Relaxed surfaces of Fe3B2 (P4/mbm)

Miller indices refer to the conventional cell with roughly a = 5.4 Å, c = 3.0 Å. A slab's termination, or an adsorbate's site, needn't be the most stable one. Unless it was free, the lattice is the bulk crystal's, which may come from another functional.

A (201) slab (20 B and 30 Fe atoms, net moment 60.4 μB), relaxed in RPBE:
50
Lattice="5.5487 0 0 0 8.0477 0 0 0 23.1202" pbc="T T F"
B 4.85 0.599 7.165
B 3.473 4.623 7.165
Fe 3.837 2.479 7.402
Fe 4.486 6.503 7.402
Fe 2.765 0.218 7.517
Fe 0.009 4.242 7.517
B 2.103 3.703 7.725
B 0.671 7.727 7.725
Fe 0.875 1.861 7.926
Fe 1.899 5.885 7.926
B 4.909 2.757 9.106
B 3.414 6.78 9.106
Fe 4.56 0.574 9.308
Fe 3.763 4.598 9.308
Fe 2.75 2.302 9.525
Fe 0.025 6.325 9.525
Fe 0.947 4.019 9.859
Fe 1.828 8.043 9.859
B 0.644 1.839 10.025
B 2.13 5.863 10.025
B 3.422 0.847 11.105
B 4.901 4.871 11.105
Fe 4.587 2.705 11.25
Fe 3.736 6.729 11.25
Fe 0 0.396 11.56
Fe 2.774 4.42 11.56
Fe 1.813 2.111 11.87
Fe 0.962 6.135 11.87
B 0.647 3.969 12.015
B 2.127 7.993 12.015
B 3.419 2.977 13.095
B 4.904 7.001 13.095
Fe 3.721 0.798 13.261
Fe 4.602 4.821 13.261
Fe 5.524 2.515 13.596
Fe 2.799 6.539 13.596
Fe 0.989 0.218 13.812
Fe 1.786 4.242 13.812
B 2.135 2.06 14.014
B 0.64 6.084 14.014
Fe 3.65 2.955 15.194
Fe 4.674 6.979 15.194
B 4.877 1.114 15.395
B 3.446 5.137 15.395
Fe 2.783 0.574 15.604
Fe 5.54 4.598 15.604
Fe 1.063 2.337 15.718
Fe 1.711 6.361 15.718
B 0.699 0.193 15.955
B 2.075 4.217 15.955

A (201) slab with O added as an adsorbate (40 B, 60 Fe and 1 O atoms, net moment 120.9 μB), relaxed in RPBE with the first 52 atoms held:
101
Lattice="5.5487 8.0477 0 -5.5487 8.0477 0 0 0 23.1202" pbc="T T F"
B -2.075 4.623 5.915
B -0.699 8.647 5.915
B 4.85 8.647 5.915
B -2.075 12.671 5.915
Fe -1.063 6.503 6.152
Fe -1.711 10.527 6.152
Fe 3.837 10.527 6.152
Fe -1.063 14.55 6.152
Fe 0.009 4.242 6.267
Fe -2.783 8.266 6.267
Fe 2.765 8.266 6.267
Fe 0.009 12.29 6.267
B 2.103 3.703 6.475
B -4.877 7.727 6.475
B 0.671 7.727 6.475
B 2.103 11.75 6.475
Fe 0.875 1.861 6.676
Fe -3.65 5.885 6.676
Fe 1.899 5.885 6.676
Fe 0.875 9.909 6.676
B -0.64 2.757 7.856
B -2.135 6.78 7.856
B 3.414 6.78 7.856
B -0.64 10.804 7.856
Fe -1.786 4.598 8.058
Fe -0.989 8.622 8.058
Fe 4.56 8.622 8.058
Fe -1.786 12.646 8.058
Fe 0.025 6.325 8.275
Fe -2.799 10.349 8.275
Fe 2.75 10.349 8.275
Fe 0.025 14.373 8.275
Fe 0.947 4.019 8.609
Fe -3.721 8.043 8.609
Fe 1.828 8.043 8.609
Fe 0.947 12.066 8.609
B 0.644 1.839 8.775
B -3.419 5.863 8.775
B 2.13 5.863 8.775
B 0.644 9.887 8.775
B -0.647 4.871 9.855
B -2.127 8.895 9.855
B 3.422 8.895 9.855
B -0.647 12.919 9.855
Fe -0.962 2.705 10
Fe -1.813 6.729 10
Fe 3.736 6.729 10
Fe -0.962 10.753 10
Fe 0 0.396 10.31
Fe -2.774 4.42 10.31
Fe 2.774 4.42 10.31
Fe 0 8.444 10.31
Fe 0.967 6.142 10.626
Fe -3.737 10.159 10.613
Fe 1.814 10.158 10.621
Fe 0.957 14.183 10.614
B 0.648 3.973 10.761
B -3.421 7.994 10.76
B 2.125 7.999 10.785
B 0.647 12.016 10.761
B -0.635 7.002 11.844
B -2.129 11.026 11.838
B 3.416 11.028 11.843
B -0.648 15.054 11.838
Fe -0.939 4.824 12.006
Fe -1.828 8.848 12.011
Fe 3.717 8.852 12.029
Fe -0.946 12.874 12.01
Fe -0.025 2.517 12.334
Fe -2.753 6.538 12.327
Fe -0.026 10.558 12.336
Fe 2.797 6.542 12.368
Fe 1.789 4.238 12.556
Fe -4.554 8.274 12.553
Fe 0.982 8.264 12.621
Fe 1.783 12.299 12.55
B 0.645 6.089 12.784
B -3.414 10.11 12.754
B 2.132 10.108 12.774
B 0.647 14.139 12.751
Fe -1.902 2.972 13.933
Fe -0.924 6.959 13.909
Fe 4.701 6.981 13.924
Fe -1.901 11.008 13.932
B -0.662 1.12 14.103
B -2.1 5.15 14.143
B 3.449 5.116 14.102
B -0.682 9.175 14.117
Fe -0.01 4.59 14.35
Fe -0.009 12.67 14.345
Fe 1.064 2.332 14.447
Fe -2.771 8.627 14.353
Fe 2.83 8.648 14.425
Fe 1.038 10.471 14.444
Fe 1.744 6.279 14.523
Fe -3.831 6.377 14.461
B 2.082 4.182 14.697
B -4.848 8.252 14.702
B 2.078 12.292 14.702
B 0.578 8.298 14.873
O 1.503 7.842 15.775

A (201) slab (40 B and 60 Fe atoms, net moment 120.9 μB), relaxed in RPBE with the first 52 atoms held:
100
Lattice="5.5487 8.0477 0 -5.5487 8.0477 0 0 0 23.1202" pbc="T T F"
B -2.075 4.623 5.915
B -0.699 8.647 5.915
B 4.85 8.647 5.915
B -2.075 12.671 5.915
Fe -1.063 6.503 6.152
Fe -1.711 10.527 6.152
Fe 3.837 10.527 6.152
Fe -1.063 14.55 6.152
Fe 0.009 4.242 6.267
Fe -2.783 8.266 6.267
Fe 2.765 8.266 6.267
Fe 0.009 12.29 6.267
B 2.103 3.703 6.475
B -4.877 7.727 6.475
B 0.671 7.727 6.475
B 2.103 11.75 6.475
Fe 0.875 1.861 6.676
Fe -3.65 5.885 6.676
Fe 1.899 5.885 6.676
Fe 0.875 9.909 6.676
B -0.64 2.757 7.856
B -2.135 6.78 7.856
B 3.414 6.78 7.856
B -0.64 10.804 7.856
Fe -1.786 4.598 8.058
Fe -0.989 8.622 8.058
Fe 4.56 8.622 8.058
Fe -1.786 12.646 8.058
Fe 0.025 6.325 8.275
Fe -2.799 10.349 8.275
Fe 2.75 10.349 8.275
Fe 0.025 14.373 8.275
Fe 0.947 4.019 8.609
Fe -3.721 8.043 8.609
Fe 1.828 8.043 8.609
Fe 0.947 12.066 8.609
B 0.644 1.839 8.775
B -3.419 5.863 8.775
B 2.13 5.863 8.775
B 0.644 9.887 8.775
B -0.647 4.871 9.855
B -2.127 8.895 9.855
B 3.422 8.895 9.855
B -0.647 12.919 9.855
Fe -0.962 2.705 10
Fe -1.813 6.729 10
Fe 3.736 6.729 10
Fe -0.962 10.753 10
Fe 0 0.396 10.31
Fe -2.774 4.42 10.31
Fe 2.774 4.42 10.31
Fe 0 8.444 10.31
Fe 0.962 6.136 10.62
Fe -3.737 10.16 10.62
Fe 1.812 10.159 10.62
Fe 0.962 14.184 10.62
B 0.647 3.971 10.765
B -3.421 7.994 10.765
B 2.127 7.995 10.765
B 0.647 12.018 10.765
B -0.644 7.002 11.845
B -2.13 11.026 11.845
B 3.419 11.026 11.845
B -0.645 15.05 11.846
Fe -0.947 4.824 12.012
Fe -1.827 8.847 12.012
Fe 3.721 8.848 12.012
Fe -0.947 12.871 12.012
Fe -0.025 2.517 12.345
Fe -2.749 6.54 12.346
Fe 2.799 6.541 12.346
Fe -0.025 10.564 12.346
Fe 1.785 4.244 12.562
Fe -4.56 8.268 12.562
Fe 0.989 8.268 12.562
Fe 1.785 12.291 12.562
B 0.64 6.086 12.765
B -3.414 10.11 12.764
B 2.134 10.11 12.764
B 0.64 14.134 12.764
Fe -1.899 2.957 13.943
Fe -0.875 6.98 13.944
Fe 4.674 6.98 13.943
Fe -1.899 11.004 13.943
B -0.671 1.116 14.144
B -2.103 5.14 14.146
B 3.446 5.139 14.145
B -0.671 9.163 14.145
Fe -0.009 4.6 14.354
Fe -2.765 8.624 14.354
Fe 2.783 8.624 14.355
Fe -0.009 12.648 14.354
Fe 1.063 2.339 14.468
Fe -3.838 6.364 14.469
Fe 1.712 6.364 14.47
Fe 1.064 10.387 14.469
B 2.076 4.219 14.705
B -4.851 8.243 14.706
B 0.698 8.244 14.706
B 2.076 12.267 14.706
